Relaxed structures: Cu6Sn5 with Ag on 6 of 12 Cu sites and In on 5 of 10 Sn sites

The cell and atoms relaxed within their starting symmetry. The learned potential PET-MAD chose the sites of any additives.

The crystal (Ag6Cu6In5Sn5), relaxed in r2SCAN:
22
Lattice="6.9107 0.0933 0.0436 2.799 6.2744 0.08 1.3897 0.9702 10.0262" pbc="T T T"
In 5.414 5.005 0.474
Cu 2.031 1.376 1.097
Sn 8.429 4.132 1.48
Ag 4.095 2.869 2.018
In 6.576 1.662 2.541
Cu 3.817 5.536 2.544
Cu 6.164 4.263 3.027
Sn 3.119 0.652 3.506
Ag 8.339 5.468 3.998
In 4.01 3.958 4.74
Ag 10.399 6.852 5.143
In 7.097 3.393 5.415
Ag 2.754 1.881 6.139
Sn 7.957 6.672 6.637
Cu 4.934 3.066 7.135
Cu 7.275 1.792 7.592
In 4.539 5.682 7.619
Ag 7.006 4.469 8.143
Sn 2.67 3.213 8.669
Cu 9.069 5.978 9.055
Sn 5.688 2.315 9.664
Ag 4.203 7.242 10.104
